Relaxed structures: Fm-3m LiF(100) on Pnma SrHfO3(010)

4 cells of LiF(100) on 1 of SrHfO3(010), with [01-1] along [001]; the film is strained by +3.0% and +2.7% in the plane and −1.6% along its normal. The learned potential PET-MAD placed the film on the substrate, for up to three pairs of terminations. DFT then relaxed up to 6 Å on each side of the interface, with the rest of the substrate held and the rest of the film rigid, and the same atoms of each slab alone.

The interface (36 F, 10 Hf, 36 Li, 30 O and 10 Sr atoms), relaxed in r2SCAN+rVV10:
122
Lattice="5.7614 0 0 0 5.779 0 0 0 50.4" pbc="T T F"
O 3.241 2.734 7.045
O 5.402 5.622 7.045
Sr 2.999 0.218 7.185
Sr 5.648 3.11 7.189
O 1.177 1.712 8.807
O 1.706 4.602 8.808
Hf 0.015 0.022 9.041
Hf 2.866 2.91 9.041
O 4.068 1.192 9.328
O 4.577 4.08 9.329
O 0.386 0.096 11.124
Sr 5.743 2.741 11.141
O 2.497 2.986 11.124
Sr 2.902 5.629 11.139
O 4.139 1.263 12.864
O 4.503 4.152 12.864
Hf 0 0 13.155
Hf 2.881 2.889 13.155
O 1.258 1.627 13.446
O 1.622 4.516 13.446
Sr 2.851 0.141 15.192
O 3.273 2.81 15.192
Sr 0.03 3.031 15.192
O 5.369 5.7 15.192
O 1.258 1.627 16.937
O 1.622 4.516 16.937
Hf 0 0 17.228
Hf 2.881 2.889 17.228
O 4.139 1.263 17.52
O 4.503 4.152 17.52
O 0.393 0.079 19.265
Sr 5.731 2.748 19.265
O 2.488 2.969 19.265
Sr 2.91 5.638 19.265
O 4.13 1.255 21.01
O 4.512 4.145 21.01
Hf 2.871 2.878 21.289
Hf 0.009 5.768 21.289
O 1.233 1.653 21.596
O 1.648 4.543 21.596
O 3.245 2.85 23.334
O 5.398 5.741 23.334
Sr 2.853 0.067 23.45
Sr 0.027 2.955 23.45
O 1.424 1.472 25.153
O 1.457 4.361 25.152
Hf 5.725 0.019 25.298
Hf 2.916 2.908 25.298
O 4.303 1.438 25.556
O 4.339 4.327 25.556
F 0.063 0.005 27.529
F 2.819 2.894 27.53
Li 4.308 1.44 27.565
Li 4.33 4.333 27.565
F 2.846 0.004 27.747
Li 1.438 1.451 27.668
F 0.038 2.894 27.747
Li 1.439 4.339 27.668
Li 2.889 0.001 29.609
F 1.441 1.448 29.632
F 4.321 1.448 29.603
Li 5.752 2.892 29.609
F 1.442 4.337 29.633
F 4.323 4.338 29.603
Li 5.756 0.004 29.653
Li 2.882 2.893 29.652
F 2.886 0.002 31.586
F 5.759 0.003 31.584
Li 1.439 1.447 31.584
Li 4.32 1.448 31.582
F 2.886 2.892 31.584
F 5.759 2.892 31.585
Li 1.44 4.336 31.584
Li 4.32 4.337 31.582
Li 0.001 0.002 33.542
Li 2.882 0.002 33.542
F 1.441 1.447 33.542
F 4.322 1.447 33.542
Li 0.001 2.892 33.542
Li 2.882 2.892 33.542
F 1.441 4.337 33.542
F 4.322 4.337 33.542
F 0.001 0.002 35.495
F 2.882 0.002 35.495
Li 1.441 1.447 35.495
Li 4.322 1.447 35.495
F 0.001 2.892 35.495
F 2.882 2.892 35.495
Li 1.441 4.337 35.495
Li 4.322 4.337 35.495
Li 0.001 0.002 37.447
Li 2.882 0.002 37.447
F 1.441 1.447 37.447
F 4.322 1.447 37.447
Li 0.001 2.892 37.447
Li 2.882 2.892 37.447
F 1.441 4.337 37.447
F 4.322 4.337 37.447
F 0.001 0.002 39.4
F 2.882 0.002 39.4
Li 1.441 1.447 39.4
Li 4.322 1.447 39.4
F 0.001 2.892 39.4
F 2.882 2.892 39.4
Li 1.441 4.337 39.4
Li 4.322 4.337 39.4
Li 0.007 0.005 41.368
Li 2.887 0.005 41.368
F 1.443 1.446 41.355
F 4.324 1.446 41.355
Li 0.007 2.895 41.368
Li 2.887 2.895 41.368
F 1.443 4.335 41.355
F 4.324 4.335 41.355
Li 1.442 1.446 43.273
Li 4.323 1.446 43.273
Li 1.442 4.335 43.273
Li 4.323 4.335 43.273
F 0.006 0.001 43.351
F 2.887 0.001 43.351
F 0.006 2.891 43.351
F 2.887 2.891 43.351

The strained slab of Fm-3m LiF(100) alone (36 F and 36 Li atoms), relaxed in r2SCAN+rVV10:
72
Lattice="5.7614 0 0 0 5.779 0 0 0 28.8" pbc="T T F"
Li 1.441 1.44 6.618
Li 4.323 1.441 6.618
F 0.007 2.887 6.558
F 2.887 2.888 6.559
Li 1.443 4.329 6.618
Li 4.322 4.33 6.618
F 0.006 5.777 6.559
F 2.886 5.777 6.559
F 1.446 1.443 8.54
F 4.326 1.444 8.54
Li 0.002 2.887 8.528
Li 2.883 2.887 8.527
F 1.446 4.332 8.54
F 4.327 4.333 8.54
Li 0.001 5.777 8.527
Li 2.881 5.776 8.527
Li 1.439 1.443 10.495
Li 4.317 1.446 10.495
F 0.004 2.889 10.494
F 2.885 2.888 10.494
Li 1.442 4.332 10.495
Li 4.323 4.335 10.495
F 0.004 5.778 10.494
F 2.885 5.778 10.494
Li 0.002 0 12.451
Li 2.883 0 12.451
F 1.442 1.445 12.451
F 4.323 1.445 12.451
Li 0.002 2.89 12.451
Li 2.883 2.89 12.451
F 1.442 4.335 12.451
F 4.323 4.335 12.451
F 0.002 0 14.403
F 2.883 0 14.403
Li 1.442 1.445 14.403
Li 4.323 1.445 14.403
F 0.002 2.89 14.403
F 2.883 2.89 14.403
Li 1.442 4.335 14.403
Li 4.323 4.335 14.403
Li 0.002 0 16.356
Li 2.883 0 16.356
F 1.442 1.445 16.356
F 4.323 1.445 16.356
Li 0.002 2.89 16.356
Li 2.883 2.89 16.356
F 1.442 4.335 16.356
F 4.323 4.335 16.356
F 0.002 0 18.308
F 2.883 0 18.308
Li 1.442 1.445 18.308
Li 4.323 1.445 18.308
F 0.002 2.89 18.308
F 2.883 2.89 18.308
Li 1.442 4.335 18.308
Li 4.323 4.335 18.308
Li 0.008 0.003 20.277
Li 2.888 0.003 20.277
F 1.444 1.444 20.264
F 4.325 1.444 20.264
Li 0.008 2.893 20.277
Li 2.888 2.893 20.277
F 1.444 4.333 20.264
F 4.325 4.333 20.264
Li 1.443 1.444 22.181
Li 4.324 1.444 22.181
Li 1.443 4.333 22.181
Li 4.324 4.333 22.181
F 0.007 0 22.26
F 2.887 0 22.26
F 0.007 2.889 22.26
F 2.887 2.889 22.26

The interface (36 F, 10 Hf, 36 Li, 30 O and 10 Sr atoms), relaxed in r2SCAN+rVV10:
122
Lattice="5.7614 0 0 0 5.779 0 0 0 50.4" pbc="T T F"
O 4.234 1.351 6.869
O 4.414 4.239 6.862
Hf 5.706 0.008 7.118
Hf 2.937 2.899 7.118
O 1.383 1.493 7.299
O 1.503 4.384 7.3
Sr 2.836 0.076 8.931
Sr 0.044 2.965 8.928
O 3.25 2.837 9.057
O 5.396 5.722 9.056
O 1.238 1.646 10.798
O 1.643 4.537 10.801
Hf 2.87 2.878 11.103
Hf 0.008 5.767 11.104
O 4.139 1.263 11.381
O 4.503 4.152 11.381
O 0.393 0.079 13.127
Sr 5.731 2.748 13.127
O 2.488 2.969 13.127
Sr 2.91 5.638 13.127
O 4.139 1.263 14.872
O 4.503 4.152 14.872
Hf 0 0 15.163
Hf 2.881 2.889 15.163
O 1.258 1.627 15.454
O 1.622 4.516 15.454
Sr 2.851 0.141 17.2
O 3.273 2.81 17.2
Sr 0.03 3.031 17.2
O 5.369 5.7 17.2
O 1.258 1.627 18.945
O 1.622 4.516 18.945
Hf 0 0 19.236
Hf 2.881 2.889 19.236
O 4.139 1.263 19.527
O 4.503 4.152 19.527
O 0.386 0.089 21.271
Sr 5.743 2.743 21.251
O 2.497 2.983 21.272
Sr 2.9 5.631 21.253
O 4.075 1.206 23.062
O 4.567 4.097 23.067
Hf 0.007 0.024 23.339
Hf 2.873 2.909 23.338
O 1.192 1.705 23.566
O 1.692 4.594 23.577
Sr 2.942 0.191 25.228
Sr 5.694 3.089 25.209
O 3.22 2.769 25.346
O 5.432 5.682 25.346
Li 2.973 3.008 27.194
Li 5.722 5.575 27.216
F 1.138 3.911 27.433
F 1.597 1.115 27.586
F 4.053 4.518 27.706
F 4.466 1.508 27.813
Li 3.132 0.252 28.116
Li 0.302 2.406 28.058
Li 4.35 4.266 29.686
Li 4.411 1.443 29.84
F 0.087 2.792 29.828
F 2.896 2.814 29.8
Li 1.465 4.248 29.769
F 0.071 5.698 29.798
Li 1.529 1.315 29.912
F 2.917 5.736 29.87
F 1.494 1.372 31.804
F 4.382 1.383 31.779
Li 0.053 2.834 31.799
Li 2.932 2.838 31.769
F 1.492 4.262 31.779
F 4.375 4.26 31.764
Li 0.041 5.69 31.768
Li 2.945 5.691 31.803
Li 1.495 1.376 33.743
Li 4.376 1.376 33.743
F 0.055 2.821 33.743
F 2.936 2.821 33.743
Li 1.495 4.266 33.743
Li 4.376 4.266 33.743
F 0.055 5.71 33.743
F 2.936 5.71 33.743
F 1.495 1.376 35.695
F 4.376 1.376 35.695
Li 0.055 2.821 35.695
Li 2.936 2.821 35.695
F 1.495 4.266 35.695
F 4.376 4.266 35.695
Li 0.055 5.71 35.695
Li 2.936 5.71 35.695
Li 1.495 1.376 37.648
Li 4.376 1.376 37.648
F 0.055 2.821 37.648
F 2.936 2.821 37.648
Li 1.495 4.266 37.648
Li 4.376 4.266 37.648
F 0.055 5.71 37.648
F 2.936 5.71 37.648
F 1.495 1.376 39.6
F 4.376 1.376 39.6
Li 0.055 2.821 39.6
Li 2.936 2.821 39.6
F 1.495 4.266 39.6
F 4.376 4.266 39.6
Li 0.055 5.71 39.6
Li 2.936 5.71 39.6
Li 1.501 1.379 41.569
Li 4.381 1.379 41.569
F 0.057 2.82 41.556
F 2.937 2.82 41.556
Li 1.501 4.269 41.569
Li 4.381 4.269 41.569
F 0.057 5.709 41.556
F 2.937 5.709 41.556
Li 0.056 2.82 43.473
Li 2.936 2.82 43.473
Li 0.056 5.709 43.473
Li 2.936 5.709 43.473
F 1.5 1.375 43.552
F 4.381 1.375 43.552
F 1.5 4.265 43.552
F 4.381 4.265 43.552
